Relaxed structures from a DFT study of interstitial B in Ge4Se3S (P-1)

They can include metastable forms and reference structures, such as a clean host or a free molecule. Learned potentials proposed many of the starting structures, and made any amorphous part.

A periodic cell (BGe72S18Se54, charge +1), relaxed in r2SCAN+rVV10:
145
Lattice="7.2487 8.5952 -10.8559 7.1351 8.7137 10.8612 10.3895 -8.62 10.8881" pbc="T T T"
S 5.476 6.422 -7.039
Ge 7.855 6.791 -6.7
Ge 10.331 9.641 -6.662
Ge 7.532 4.665 -4.131
Ge 10.052 7.593 -4.12
Ge 12.393 10.39 -4.052
Se 10.065 5.052 -3.853
S 12.431 7.954 -3.779
Se 9.186 10.939 -3.731
S 11.358 13.57 -3.599
Se 10.556 2.149 -1.675
Se 4.664 2.212 -1.632
Se 12.999 5.034 -1.639
Se 7.088 5.131 -1.641
Se 9.491 7.936 -1.639
Se 12.031 10.755 -1.524
Ge 13.9 1.832 -1.432
Ge 2.135 1.887 -1.449
Ge 8.027 1.872 -1.449
Ge 10.486 4.679 -1.351
Ge 4.579 4.751 -1.381
Ge 12.85 7.58 -1.407
Ge 6.953 7.673 -1.449
Ge 9.512 10.433 -1.205
Ge 11.898 13.296 -1.215
Ge 16.585 6.893 1.227
Ge 11.859 1.066 1.316
Ge 6.019 1.074 1.368
Ge 17.789 1.089 1.423
Ge 8.454 3.93 1.429
Ge 14.22 3.922 1.41
Ge 10.805 6.834 1.352
Ge 13.28 9.706 1.447
Ge 15.633 12.649 1.358
Se 9.364 0.685 1.62
Se 11.688 3.601 1.551
Se 8.286 6.478 1.629
Se 14.097 6.495 1.586
Se 16.598 9.422 1.618
Se 3.504 0.735 1.686
Se 15.284 0.709 1.66
Se 5.921 3.605 1.655
Se 17.697 3.636 1.72
Se 10.747 9.368 1.651
Se 13.129 12.257 1.663
Se 15.521 15.184 1.664
S 4.116 -2.181 3.81
S 10 -2.222 3.802
Se 12.267 0.71 3.827
S 3.141 3.568 3.822
S 8.872 3.567 3.795
S 14.448 3.605 3.758
Se 16.958 6.603 3.768
S 7.827 9.359 3.807
S 13.696 9.352 3.817
Se 6.439 0.722 3.865
Se 18.202 0.746 3.932
Se 5.359 6.492 3.881
Se 11.209 6.481 3.853
Se 16.031 12.302 3.86
Ge 19.43 6.991 3.966
Ge 6.507 -1.828 4.131
Ge 12.382 -1.834 4.109
Ge 8.963 1.147 4.118
Ge 14.746 1.244 4.126
Ge 11.297 3.918 4.075
Ge 7.9 6.937 4.131
Ge 13.73 6.914 4.101
Ge 10.214 9.732 4.145
Ge 16.075 9.747 4.131
Ge 18.552 12.701 4.137
Ge 5.598 3.968 4.16
Ge 17.036 4.073 4.166
Ge 12.678 12.715 4.157
Ge 19.284 4.79 5.253
Ge 6.179 -3.986 6.722
Ge 12.039 -3.96 6.739
Ge 8.659 -1.006 6.73
Ge 14.536 -0.956 6.741
Ge 10.991 1.815 6.734
Ge 13.433 4.787 6.702
Ge 9.878 7.588 6.744
Ge 15.735 7.617 6.723
Ge 18.238 10.538 6.7
Ge 12.331 10.575 6.738
Ge 16.933 1.873 6.761
Ge 7.609 4.762 6.762
Ge 21.636 7.44 6.788
Se 18.273 7.978 6.944
Se 8.706 -3.565 7.003
Se 14.572 -3.527 7.015
S 11.045 -0.616 7.048
Se 7.677 2.213 7.032
Se 13.529 2.236 7
S 15.832 5.177 6.971
Se 12.394 8.021 7.008
S 20.627 10.892 7.048
S 14.719 10.955 7.047
S 16.941 -0.559 7.069
S 9.983 5.165 7.072
B 19.922 4.411 7.219
Se 18.937 5.047 8.949
Se 9.179 -6.433 9.249
Se 11.613 -3.511 9.235
Se 8.128 -0.654 9.232
Se 14.005 -0.627 9.237
Se 10.597 2.253 9.237
Se 16.456 2.274 9.234
Se 12.973 5.136 9.21
Se 15.327 8.047 9.217
Se 21.219 7.993 9.237
Se 9.44 8.058 9.236
Ge 16.385 4.808 9.296
Se 7.118 5.124 9.264
Ge 11.469 -0.958 9.413
Ge 10.448 4.8 9.446
Ge 18.734 7.557 9.406
Ge 9.095 -3.89 9.504
Ge 8.078 1.886 9.534
Ge 13.929 1.912 9.504
Ge 6.937 7.663 9.519
Ge 12.827 7.666 9.503
Ge 14.267 4.004 12.213
Ge 20.172 3.99 12.248
Ge 12.936 -4.66 12.278
Ge 15.363 -1.78 12.261
Ge 11.878 1.148 12.252
Ge 17.802 1.08 12.32
Ge 10.792 6.902 12.299
Ge 16.693 6.853 12.29
Ge 22.588 6.876 12.335
Se 12.797 -2.12 12.473
Se 15.271 0.742 12.525
Se 17.651 3.628 12.474
Se 11.749 3.682 12.486
Se 14.17 6.527 12.501
Se 20.059 6.523 12.479
S 12.328 0.8 14.648
Se 14.679 3.648 14.717
Se 20.546 3.665 14.752
Ge 14.74 1.112 15.01
Ge 17.214 4.071 14.969
Ge 16.838 1.921 17.624
Se 16.893 -0.661 17.899
S 19.229 2.32 17.936

A periodic cell (BGe72S18Se54, charge -1), relaxed in r2SCAN+rVV10:
145
Lattice="7.2487 8.5952 -10.8559 7.1351 8.7137 10.8612 10.3895 -8.62 10.8881" pbc="T T T"
S 5.497 6.392 -7.084
Ge 7.855 6.798 -6.716
Ge 10.341 9.76 -6.722
Ge 7.546 4.639 -4.119
Ge 13.429 4.635 -4.086
Ge 10.016 7.609 -4.124
Se 10.074 5.054 -3.843
S 12.403 7.983 -3.786
Se 4.691 2.186 -1.633
Se 10.565 2.178 -1.618
Se 7.113 5.085 -1.629
Se 12.994 5.078 -1.597
Se 9.492 7.955 -1.636
Se 11.909 10.854 -1.633
Ge 13.929 1.842 -1.403
Ge 2.165 1.865 -1.434
Ge 8.039 1.857 -1.409
Ge 4.596 4.726 -1.358
Ge 6.96 7.628 -1.444
Ge 12.844 7.622 -1.412
Ge 9.398 10.492 -1.358
Ge 11.753 13.4 -1.443
Ge 10.479 4.715 -1.339
Ge 6.036 1.079 1.347
Ge 15.637 12.633 1.348
Ge 17.872 1.014 1.353
Ge 11.944 1.052 1.389
Ge 8.449 3.925 1.443
Ge 10.866 6.827 1.411
Ge 16.74 6.834 1.397
Ge 13.277 9.751 1.452
Se 15.358 0.624 1.601
Se 3.531 0.699 1.639
Se 9.426 0.702 1.641
Se 17.813 3.547 1.602
Se 5.921 3.614 1.595
Se 8.346 6.481 1.634
Se 14.23 6.475 1.641
Se 10.747 9.37 1.636
Se 13.12 12.296 1.572
Se 11.849 3.586 1.668
Se 16.615 9.373 1.671
Se 15.555 15.163 1.655
Ge 14.367 3.929 1.764
B 15.203 3.244 3.715
S 4.133 -2.205 3.82
S 10.025 -2.195 3.837
S 3.073 3.574 3.788
S 8.751 3.59 3.781
S 7.846 9.341 3.811
S 13.643 9.546 3.797
Se 6.438 0.724 3.851
Se 18.19 0.738 3.875
Se 12.401 0.752 3.869
Se 17.111 6.418 3.875
Se 5.388 6.496 3.857
Se 11.278 6.492 3.903
Se 10.188 12.27 3.852
Se 16.05 12.302 3.858
Ge 14.964 1.152 4.018
Ge 17.216 3.832 4.03
Ge 8.944 1.211 4.119
Ge 5.462 3.932 4.102
Ge 7.916 6.907 4.12
Ge 13.841 6.97 4.135
Ge 10.242 9.719 4.121
Ge 12.725 12.668 4.078
Ge 6.514 -1.819 4.158
Ge 12.421 -1.792 4.153
Ge 11.296 3.895 4.166
Ge 19.622 6.863 4.151
Ge 16.013 9.761 4.151
Ge 18.574 12.681 4.151
S 13.929 4.327 4.36
Ge 8.654 -0.988 6.748
Ge 14.536 -0.998 6.713
Ge 5.103 1.814 6.733
Ge 16.855 1.793 6.726
Ge 7.575 4.782 6.732
Ge 19.31 4.753 6.721
Ge 9.899 7.578 6.748
Ge 12.352 10.54 6.74
Ge 12.07 -3.968 6.762
Ge 10.98 1.818 6.77
Ge 15.752 7.556 6.77
Ge 18.224 10.538 6.752
Ge 13.457 4.745 6.931
Se 14.594 -3.568 7.026
Se 8.711 -3.544 7.042
Se 7.629 2.228 7.018
Se 19.382 2.208 7.028
Se 18.281 7.984 7.032
S 11.039 -0.616 7.084
S 16.92 -0.638 7.074
Se 13.507 2.209 7.104
S 21.716 5.135 7.075
S 9.958 5.163 7.102
Se 12.415 7.986 7.059
S 14.739 10.925 7.077
S 20.612 10.918 7.092
S 15.828 5.133 7.158
Se 9.209 -6.437 9.222
Se 8.123 -0.65 9.239
Se 14.014 -0.671 9.244
Se 7.036 5.12 9.215
Se 18.806 5.105 9.246
Se 9.443 8.036 9.24
Se 21.202 8.016 9.244
Se 11.617 -3.524 9.256
Se 16.436 2.221 9.255
Se 10.525 2.263 9.267
Se 15.319 8.03 9.266
Se 12.887 5.141 9.403
Ge 9.112 -3.904 9.544
Ge 11.487 -0.978 9.455
Ge 8.021 1.884 9.526
Ge 10.351 4.801 9.483
Ge 16.297 4.759 9.513
Ge 18.695 7.637 9.536
Ge 6.937 7.654 9.509
Ge 13.932 1.847 9.593
Ge 12.812 7.687 9.573
Ge 15.363 -1.77 12.249
Ge 20.15 4.008 12.248
Ge 13.078 -4.704 12.302
Ge 11.894 1.083 12.338
Ge 17.795 1.089 12.337
Ge 14.28 4.002 12.259
Ge 22.619 6.803 12.288
Ge 10.829 6.875 12.313
Ge 16.719 6.873 12.332
Se 12.862 -2.156 12.518
Se 15.263 0.764 12.544
Se 11.768 3.627 12.527
Se 17.638 3.636 12.528
Se 14.195 6.54 12.541
Se 20.075 6.541 12.522
S 12.337 0.708 14.699
Se 14.686 3.664 14.765
Ge 14.721 1.101 15.03
Ge 17.219 4.091 15.022
Ge 14.399 -1.042 17.606
Ge 16.871 1.935 17.6
Se 16.924 -0.617 17.895
S 19.253 2.318 17.945

A periodic cell (BGe72S18Se54, charge -3), relaxed in r2SCAN+rVV10:
145
Lattice="7.2487 8.5952 -10.8559 7.1351 8.7137 10.8612 10.3895 -8.62 10.8881" pbc="T T T"
S 5.528 6.373 -7.151
Se 7.846 9.304 -7.088
Ge 7.931 6.745 -6.919
S 7.4 7.216 -4.448
Ge 13.395 4.64 -4.077
Ge 7.459 4.8 -4.074
Ge 9.846 7.641 -4.102
Se 10.062 5.054 -3.882
S 12.622 7.915 -3.777
Se 4.756 2.153 -1.673
Se 10.576 2.181 -1.609
Se 12.985 5.056 -1.592
Se 7.095 5.174 -1.598
Se 9.382 7.95 -1.624
Se 11.922 10.804 -1.635
Ge 8.033 1.804 -1.486
Ge 2.229 1.852 -1.479
Ge 12.867 7.623 -1.454
Ge 11.757 13.347 -1.47
Ge 13.932 1.826 -1.433
Ge 4.632 4.694 -1.384
Ge 10.452 4.73 -1.396
Ge 6.786 7.763 -1.382
Ge 9.392 10.457 -1.375
Ge 17.82 1.044 1.322
Ge 6.062 1.053 1.321
Ge 10.847 6.81 1.342
Ge 15.645 12.575 1.272
Se 15.571 15.111 1.325
Ge 11.96 1.02 1.399
Ge 8.502 3.908 1.433
Ge 16.761 6.78 1.401
Ge 13.284 9.665 1.405
Ge 14.408 3.866 1.497
Se 3.556 0.688 1.584
Se 5.975 3.583 1.639
Se 10.76 9.343 1.634
Se 13.132 12.203 1.588
Se 9.447 0.662 1.661
Se 15.323 0.653 1.684
Se 11.875 3.555 1.674
Se 17.72 3.564 1.68
Se 8.347 6.443 1.665
Se 14.24 6.411 1.665
Se 16.652 9.327 1.653
S 4.092 -2.201 3.744
S 10.027 -2.234 3.847
Se 6.458 0.701 3.834
S 8.939 3.53 3.81
S 3.054 3.557 3.793
Se 5.395 6.48 3.832
S 7.856 9.304 3.787
S 13.729 9.312 3.787
Se 10.176 12.251 3.842
Se 16.016 12.281 3.808
Se 12.365 0.685 3.9
S 14.824 3.511 3.868
Se 11.28 6.469 3.851
Se 17.144 6.459 3.902
Ge 6.473 -1.85 4.132
Ge 3.118 1.114 4.104
Ge 8.99 1.103 4.144
Ge 5.436 3.933 4.132
Ge 13.804 6.888 4.145
Ge 10.229 9.698 4.128
Ge 16.108 9.729 4.135
Ge 12.726 12.67 4.102
Ge 18.525 12.703 4.141
Ge 12.441 -1.857 4.201
Ge 14.907 1.074 4.243
Ge 11.325 3.917 4.154
Ge 17.203 3.873 4.228
Ge 7.908 6.895 4.158
Ge 5.144 1.662 6.742
Ge 10.991 1.769 6.738
Ge 7.573 4.736 6.684
Ge 13.476 4.737 6.738
Ge 9.914 7.56 6.683
Ge 12.535 10.486 6.705
Ge 12.114 -3.947 6.752
Ge 8.593 -0.98 6.802
Ge 19.292 4.693 6.757
Ge 15.715 7.635 6.812
Ge 18.212 10.559 6.773
Ge 14.629 -0.893 6.91
Ge 16.745 1.631 6.903
Se 8.677 -3.55 7.024
Se 14.611 -3.525 7.041
Se 7.657 2.197 7.008
Se 13.519 2.18 7.038
Se 19.332 2.166 7.044
S 9.953 5.138 7.039
Se 12.432 7.927 7.008
Se 18.264 8.009 7.031
S 14.876 10.642 7.046
S 11.007 -0.631 7.09
S 21.697 5.092 7.059
S 15.821 5.164 7.092
S 20.619 10.915 7.074
B 16.641 -0.433 7.508
Se 9.214 -6.452 9.214
Se 11.616 -3.517 9.241
Se 10.551 2.244 9.233
Se 7.032 5.088 9.157
Se 12.904 5.09 9.231
Se 18.77 5.109 9.241
Se 9.483 8.023 9.163
Se 21.224 7.995 9.222
Se 8.159 -0.675 9.308
Se 13.875 -0.616 9.333
Se 16.34 2.33 9.317
Se 15.355 7.956 9.323
Ge 10.381 4.785 9.413
Ge 9.119 -3.917 9.506
Ge 11.382 -0.966 9.463
Ge 8.044 1.864 9.522
Ge 16.216 4.85 9.458
Ge 6.982 7.62 9.511
Ge 12.833 7.623 9.524
Ge 18.712 7.637 9.513
Ge 13.839 1.916 9.569
Ge 15.404 -1.788 12.16
Ge 17.801 1.038 12.248
Ge 14.275 3.979 12.229
Ge 20.139 3.984 12.227
Ge 10.837 6.861 12.197
Ge 12.99 -4.694 12.31
Ge 11.919 1.075 12.302
Ge 16.742 6.82 12.342
Ge 22.595 6.832 12.257
Se 12.847 -2.158 12.511
Se 15.291 0.727 12.516
Se 11.762 3.619 12.508
Se 17.635 3.621 12.517
Se 14.204 6.506 12.521
Se 20.073 6.514 12.528
S 12.373 0.702 14.669
Se 14.691 3.623 14.726
Ge 12.422 -1.729 14.992
Ge 14.757 1.072 15.003
Ge 17.22 4.054 15.004
Ge 14.412 -1.077 17.585
Ge 16.903 1.919 17.592
Se 16.936 -0.638 17.874
S 19.288 2.321 17.916

A periodic cell (BGe72S18Se54, charge -2, atomic moments summing to 0.6 μB), relaxed in r2SCAN+rVV10:
145
Lattice="7.2487 8.5952 -10.8559 7.1351 8.7137 10.8612 10.3895 -8.62 10.8881" pbc="T T T"
S 5.518 6.383 -7.159
Se 7.841 9.312 -7.095
Ge 7.912 6.758 -6.947
S 7.417 7.207 -4.459
Ge 13.397 4.638 -4.078
Ge 7.461 4.747 -4.082
Ge 9.919 7.644 -4.096
Se 10.05 5.054 -3.874
S 12.602 7.922 -3.756
Se 4.745 2.156 -1.671
Se 10.577 2.178 -1.609
Se 12.982 5.053 -1.592
Se 7.076 5.161 -1.602
Se 9.397 7.959 -1.619
Se 11.908 10.815 -1.629
Ge 8.035 1.796 -1.478
Ge 2.215 1.859 -1.476
Ge 6.815 7.735 -1.475
Ge 11.75 13.358 -1.468
Ge 13.922 1.831 -1.427
Ge 4.604 4.69 -1.36
Ge 10.453 4.722 -1.385
Ge 12.878 7.616 -1.431
Ge 9.386 10.471 -1.368
Ge 6.063 1.046 1.329
Ge 17.804 1.058 1.315
Ge 15.648 12.564 1.281
Se 15.571 15.104 1.35
Ge 11.946 1.032 1.391
Ge 8.493 3.908 1.433
Ge 10.847 6.816 1.35
Ge 16.752 6.793 1.396
Ge 13.283 9.667 1.42
Ge 14.392 3.885 1.486
Se 3.557 0.682 1.588
Se 5.967 3.578 1.642
Se 10.755 9.35 1.638
Se 13.133 12.207 1.592
Se 9.434 0.666 1.655
Se 15.305 0.672 1.672
Se 11.86 3.568 1.665
Se 17.717 3.581 1.675
Se 8.342 6.448 1.65
Se 14.238 6.428 1.663
Se 16.643 9.337 1.656
S 4.095 -2.208 3.751
S 10.023 -2.229 3.838
Se 6.457 0.704 3.843
S 3.046 3.542 3.795
S 8.933 3.536 3.808
Se 5.387 6.47 3.847
S 7.859 9.32 3.798
S 13.722 9.318 3.797
Se 10.18 12.261 3.846
Se 16.026 12.284 3.813
Se 12.357 0.698 3.891
S 14.81 3.525 3.855
Se 11.274 6.472 3.856
Se 17.139 6.463 3.895
Ge 6.477 -1.848 4.138
Ge 3.113 1.102 4.096
Ge 8.988 1.108 4.141
Ge 5.428 3.917 4.133
Ge 11.32 3.917 4.149
Ge 7.906 6.895 4.141
Ge 13.795 6.891 4.146
Ge 19.66 6.871 4.15
Ge 10.24 9.706 4.134
Ge 16.103 9.731 4.141
Ge 12.721 12.679 4.093
Ge 18.537 12.694 4.135
Ge 12.429 -1.849 4.183
Ge 14.894 1.09 4.218
Ge 17.193 3.89 4.21
Ge 10.994 1.773 6.745
Ge 7.565 4.742 6.692
Ge 13.474 4.729 6.735
Ge 9.906 7.565 6.696
Ge 12.514 10.479 6.706
Ge 12.09 -3.942 6.762
Ge 8.607 -0.985 6.792
Ge 5.142 1.683 6.752
Ge 19.281 4.708 6.759
Ge 15.717 7.614 6.811
Ge 18.209 10.547 6.77
Ge 14.602 -0.936 6.939
Ge 16.77 1.663 6.92
Se 8.68 -3.552 7.023
Se 7.651 2.198 7.014
Se 13.528 2.171 7.038
Se 19.318 2.171 7.046
S 9.944 5.14 7.041
Se 12.426 7.927 7.014
Se 18.261 7.996 7.028
Se 14.599 -3.521 7.054
S 11.012 -0.632 7.089
S 15.824 5.147 7.1
S 21.682 5.102 7.063
S 14.858 10.648 7.052
S 20.612 10.913 7.077
B 16.623 -0.423 7.391
Se 9.206 -6.446 9.223
Se 11.597 -3.513 9.248
Se 10.547 2.25 9.236
Se 7.026 5.096 9.166
Se 12.913 5.088 9.228
Se 18.771 5.104 9.246
Se 9.467 8.032 9.17
Se 21.214 7.999 9.232
Se 8.17 -0.68 9.298
Se 13.895 -0.623 9.343
Se 16.348 2.309 9.323
Se 15.346 7.951 9.319
Ge 10.387 4.789 9.411
Ge 9.101 -3.911 9.513
Ge 11.38 -0.965 9.462
Ge 8.046 1.861 9.523
Ge 16.224 4.841 9.467
Ge 6.966 7.631 9.495
Ge 12.825 7.617 9.529
Ge 18.7 7.636 9.513
Ge 13.838 1.914 9.563
Ge 15.378 -1.787 12.218
Ge 14.273 3.982 12.232
Ge 20.148 3.983 12.232
Ge 22.575 6.85 12.25
Ge 10.845 6.854 12.209
Ge 12.992 -4.699 12.316
Ge 11.913 1.073 12.31
Ge 17.789 1.058 12.303
Ge 16.721 6.833 12.332
Se 12.856 -2.157 12.516
Se 15.269 0.738 12.542
Se 11.761 3.615 12.502
Se 17.641 3.614 12.525
Se 14.188 6.51 12.525
Se 20.055 6.515 12.52
S 12.358 0.706 14.678
Se 14.682 3.642 14.732
Ge 14.738 1.09 15.026
Ge 17.21 4.062 15.015
Ge 14.394 -1.062 17.597
Ge 16.886 1.933 17.6
Se 16.922 -0.627 17.867
S 19.272 2.331 17.92

A periodic cell (BGe72S18Se54, charge +2, atomic moments summing to 0.7 μB), relaxed in r2SCAN+rVV10:
145
Lattice="7.2487 8.5952 -10.8559 7.1351 8.7137 10.8612 10.3895 -8.62 10.8881" pbc="T T T"
S 5.518 6.377 -6.993
Ge 7.847 6.816 -6.596
Ge 10.294 9.811 -6.544
Ge 13.44 4.63 -4.088
Ge 7.552 4.653 -4.087
Ge 10.039 7.598 -4.097
Ge 12.344 10.415 -4.078
Se 10.079 5.048 -3.834
S 12.419 7.994 -3.779
Ge 2.232 1.692 -1.557
Se 4.692 2.164 -1.61
Se 10.582 2.184 -1.616
Se 7.116 5.082 -1.607
Se 13.005 5.078 -1.602
Se 9.506 7.957 -1.622
Se 11.923 10.878 -1.604
Ge 8.07 1.838 -1.424
Ge 13.944 1.843 -1.401
Ge 6.976 7.632 -1.414
Ge 12.862 7.622 -1.409
Ge 11.76 13.428 -1.432
Ge 4.594 4.733 -1.346
Ge 10.492 4.719 -1.335
Ge 9.414 10.491 -1.328
Ge 1.077 0.355 0.63
Ge 6.072 1.127 1.303
Ge 11.916 1.098 1.334
Ge 16.71 6.844 1.34
Ge 10.849 6.853 1.322
Ge 15.612 12.574 1.308
Ge 8.5 3.937 1.434
Ge 13.286 9.681 1.433
Ge 14.347 3.94 1.461
Se 9.412 0.7 1.627
Se 5.951 3.622 1.648
Se 11.816 3.621 1.647
Se 8.347 6.48 1.612
Se 14.209 6.485 1.637
Se 10.759 9.379 1.625
Se 16.636 9.377 1.647
Se 13.133 12.241 1.638
Se 15.604 15.226 1.742
Se 3.482 0.651 1.758
Se 15.542 0.749 1.781
Se 17.706 3.346 1.805
B 17.501 1.311 2.12
S 10.047 -2.202 3.809
Se 6.426 0.721 3.81
Se 12.328 0.733 3.843
S 8.909 3.583 3.807
Se 11.278 6.484 3.835
Se 17.137 6.51 3.849
S 7.848 9.349 3.792
S 13.719 9.359 3.805
Se 16.063 12.305 3.812
S 4.201 -2.251 3.859
S 3.068 3.595 3.88
S 14.753 3.615 3.861
Se 5.389 6.5 3.855
Se 10.194 12.279 3.853
Se 18.132 0.778 3.989
Ge 6.589 -1.831 4.132
Ge 8.953 1.162 4.125
Ge 11.308 3.932 4.146
Ge 7.915 6.926 4.096
Ge 13.799 6.923 4.134
Ge 10.23 9.723 4.109
Ge 16.093 9.745 4.142
Ge 12.72 12.646 4.149
Ge 12.425 -1.819 4.151
Ge 5.478 3.956 4.163
Ge 14.796 1.203 4.268
Ge 17.121 4 4.272
Ge 10.049 7.454 6.462
Ge 10.995 1.765 6.744
Ge 7.608 4.76 6.716
Ge 13.47 4.766 6.735
Ge 15.816 7.574 6.749
Ge 12.384 10.534 6.725
Ge 12.061 -3.951 6.794
Ge 8.68 -1.012 6.751
Ge 14.537 -1.014 6.77
Ge 16.837 1.82 6.82
Ge 19.338 4.783 6.775
Ge 21.638 7.583 6.792
Ge 18.263 10.532 6.756
Se 8.722 -3.561 7.039
Se 14.595 -3.573 7.045
Se 7.621 2.219 7.017
Se 13.516 2.208 7.035
S 10.015 5.053 6.986
Se 12.525 7.976 6.951
Se 18.343 7.983 7.042
S 11.067 -0.662 7.09
S 16.92 -0.62 7.103
Se 19.376 2.224 7.057
S 15.858 5.144 7.082
S 21.731 5.156 7.094
S 14.751 10.942 7.07
S 20.642 10.92 7.093
Se 9.604 7.916 8.957
Se 8.141 -0.652 9.246
Se 10.566 2.225 9.232
Se 7.074 5.139 9.239
Se 12.952 5.099 9.227
Se 15.369 8.015 9.241
Se 9.212 -6.43 9.259
Se 11.647 -3.578 9.288
Se 14.021 -0.679 9.262
Se 16.429 2.243 9.299
Se 18.826 5.113 9.265
Se 21.271 8.014 9.295
Ge 10.426 4.774 9.379
Ge 7.13 7.64 9.363
Ge 9.126 -3.905 9.538
Ge 11.498 -1.018 9.465
Ge 8.062 1.871 9.521
Ge 16.293 4.793 9.462
Ge 12.857 7.635 9.474
Ge 13.917 1.856 9.551
Ge 18.748 7.647 9.552
Ge 15.363 -1.801 12.235
Ge 14.314 3.989 12.23
Ge 20.191 4.026 12.238
Ge 11.926 1.067 12.296
Ge 17.799 1.096 12.31
Ge 16.745 6.867 12.303
Ge 13.026 -4.786 12.404
Ge 10.924 6.81 12.399
Ge 22.702 6.859 12.394
Se 12.845 -2.234 12.508
Se 15.268 0.74 12.514
Se 11.794 3.614 12.487
Se 17.673 3.65 12.513
Se 14.219 6.532 12.5
Se 20.16 6.578 12.531
S 12.36 0.705 14.662
Se 14.695 3.655 14.729
Ge 12.424 -1.717 14.991
Ge 14.745 1.096 14.998
Ge 11.363 4.026 14.982
Ge 17.228 4.081 14.998
Ge 16.841 1.971 17.628
Se 16.931 -0.592 17.851
S 19.243 2.319 17.926

A periodic cell (BGe32S8Se24, charge +3), relaxed in r2SCAN+rVV10:
65
Lattice="-11.7588 0.0165 -0.0215 3.5389 -2.9523 -10.8487 -3.7098 -11.5476 0.0072" pbc="T T T"
Ge -9.459 -10.174 -10.472
Ge -0.361 -13.396 -10.384
Ge -6.965 -7.61 -9.584
Ge -6.079 -13.35 -9.472
Ge -1.146 -7.681 -9.483
Se -8.675 -13.496 -9.373
Ge -3.471 -10.495 -9.395
Ge 1.369 -4.808 -9.435
Ge -4.625 -4.547 -9.385
Se -2.601 -13.809 -9.275
Se -6.013 -10.856 -9.268
Se -9.475 -7.931 -9.323
Se -7.068 -5.066 -9.284
Se -3.65 -7.959 -9.219
Se -1.16 -5.164 -9.194
Se -11.407 -11.216 -9.084
B -9.952 -12.376 -8.118
Se -6.604 -7.988 -7.051
S -9.892 -5.153 -7.087
S -3.059 -10.889 -7.008
Se -0.658 -7.968 -6.962
S -4.161 -5.036 -7.042
Se -1.817 -2.171 -7.002
S -8.996 -11.211 -6.918
Se -7.422 -2.111 -6.928
Ge -6.518 -10.594 -6.8
Ge -9.856 -7.575 -6.752
Ge -4.108 -7.476 -6.754
Ge -7.481 -4.783 -6.801
Ge -2.945 -13.319 -6.743
Ge -1.778 -4.694 -6.719
Ge -0.754 -10.438 -6.338
Ge -5.295 -1.713 -5.571
Ge -1.894 -7.037 -4.453
Ge -4.262 -9.853 -4.301
Ge -7.887 -6.946 -4.172
Ge -11.264 -3.964 -4.209
Ge -10.209 -9.702 -4.131
Ge -9.009 -1.18 -4.129
Ge -5.364 -4.036 -3.999
Ge -3.036 -1.233 -4.024
Se -4.217 -12.347 -3.881
S -1.898 -9.443 -3.926
Se -11.208 -6.521 -3.94
S -7.829 -9.367 -3.818
Se -5.364 -6.576 -3.795
S -8.888 -3.575 -3.824
S -2.988 -3.635 -3.726
Se -10.227 -12.228 -3.608
Se -10.715 -9.374 -1.658
Se -4.911 -9.341 -1.677
Se -8.327 -6.466 -1.652
Se -2.52 -6.448 -1.694
Se -11.788 -3.642 -1.685
Se -9.363 -0.738 -1.64
Se -3.464 -0.698 -1.554
Ge -10.802 -6.836 -1.453
Se -5.9 -3.669 -1.533
Ge -13.192 -9.774 -1.449
Ge -7.468 -9.714 -1.426
Ge -8.462 -3.928 -1.428
Ge -2.553 -3.894 -1.351
Ge -0.098 -1.15 -1.382
Ge -5.017 -6.809 -1.281
Ge -5.882 -1.187 -0.981

A periodic cell (BGe32S8Se24, charge +1), relaxed in r2SCAN+rVV10:
65
Lattice="-11.7588 0.0165 -0.0215 3.5389 -2.9523 -10.8487 -3.7098 -11.5476 0.0072" pbc="T T T"
Ge -4.178 -5.128 -10.579
Ge -5.943 -13.499 -9.456
Ge -11.789 -13.376 -9.533
Ge -3.503 -10.568 -9.468
Ge -1.085 -7.658 -9.515
Ge -6.899 -7.573 -9.474
Ge 1.292 -4.738 -9.456
Ge -9.315 -10.511 -9.418
Se -3.604 -7.978 -9.258
Se -2.558 -13.764 -9.223
Se -6.017 -10.951 -9.208
Se -0.089 -10.862 -9.198
Se -9.415 -7.957 -9.236
Se -1.262 -5.123 -9.233
Se -8.48 -13.931 -9.017
Se -6.939 -4.999 -9.013
B -4.949 -4.427 -8.755
S -3.022 -10.876 -7.082
S -10.067 -5.071 -7.075
S -4.197 -5.062 -7.119
S -8.905 -10.822 -7.027
Se -6.533 -7.996 -6.998
Se -0.663 -7.97 -7.018
Se -1.754 -2.216 -6.982
Se -7.714 -2.117 -6.995
Ge -4.044 -7.508 -6.763
Ge -2.941 -13.291 -6.725
Ge -6.5 -10.533 -6.703
Ge -0.632 -10.508 -6.72
Ge -9.92 -7.494 -6.743
Ge -1.758 -4.743 -6.735
Ge -8.919 -13.203 -6.55
Ge -7.729 -4.633 -6.54
Ge -5.349 -4.058 -4.32
Ge -7.889 -7.017 -4.165
Ge -4.352 -9.772 -4.098
Ge -10.267 -9.733 -4.137
Ge -2.04 -6.977 -4.078
Ge 0.359 -4.007 -4.122
Ge -9.073 -1.161 -4.147
Ge -3.059 -1.222 -4.133
Se -10.24 -12.293 -3.894
Se -5.364 -6.582 -3.881
S -8.999 -3.578 -3.911
Se -4.259 -12.314 -3.785
S -7.864 -9.434 -3.828
Se -11.281 -6.526 -3.824
S -2.992 -3.64 -3.833
S -1.977 -9.4 -3.726
Se -5.926 -3.68 -1.871
Se -8.317 -6.589 -1.652
Se -10.773 -9.416 -1.618
Se -4.92 -9.387 -1.622
Se -2.464 -6.497 -1.591
Ge -8.433 -4.038 -1.568
Se -11.834 -3.623 -1.627
Se -9.423 -0.729 -1.571
Se -3.504 -0.741 -1.626
Ge -5.977 -1.184 -1.48
Ge -13.281 -9.71 -1.364
Ge -7.438 -9.719 -1.442
Ge -2.604 -3.968 -1.416
Ge -10.829 -6.887 -1.315
Ge -4.978 -6.853 -1.346
Ge -0.192 -1.131 -1.275
